Relaxed crystal structures

MoO3 (P21/m), relaxed in optB86b-vdW:
{"group": "P2_1/m", "cell": {"a": 3.908, "b": 3.698, "c": 7.259, "beta": 103.38}, "sites": [["Mo", "2e", 0.1617, 0.25, 0.2061], ["O", "2e", 0.2237, 0.25, 0.4432], ["O", "2e", 0.5947, 0.25, 0.174], ["O", "2e", 0.9449, 0.25, 0.8695]]}

W2MoTe6 (Cmcm), relaxed in optB86b-vdW:
{"group": "Cmcm", "cell": {"a": 10.6, "b": 6.12, "c": 14.094}, "sites": [["Mo", "4c", 0, 0.3331, 0.25], ["W", "8g", 0.3332, 0.3334, 0.25], ["Te", "8f", 0, 0.3339, 0.6211], ["Te", "16h", 0.3336, 0.333, 0.6209]]}

MoTe2 (R3m), relaxed in optB86b-vdW:
{"group": "R3m", "cell": {"a": 3.537, "c": 21.173}, "sites": [["Mo", "3a", 0, 0, 0], ["Te", "3a", 0, 0, 0.2478], ["Te", "3a", 0, 0, 0.419]]}

MoPoTe (P63mc), relaxed in optB86b-vdW:
{"group": "P6_3mc", "cell": {"a": 3.588, "c": 14.215}, "sites": [["Mo", "2b", "1/3", "2/3", 0.25], ["Te", "2b", "1/3", "2/3", 0.6251], ["Po", "2b", "1/3", "2/3", 0.8848]]}

WMo2Te6 (Cmcm), relaxed in optB86b-vdW:
{"group": "Cmcm", "cell": {"a": 10.598, "b": 6.119, "c": 14.077}, "sites": [["W", "4c", 0, 0.3335, 0.25], ["Mo", "8g", 0.3334, 0.3333, 0.25], ["Te", "8f", 0, 0.3328, 0.6209], ["Te", "16h", 0.3331, 0.3336, 0.621]]}
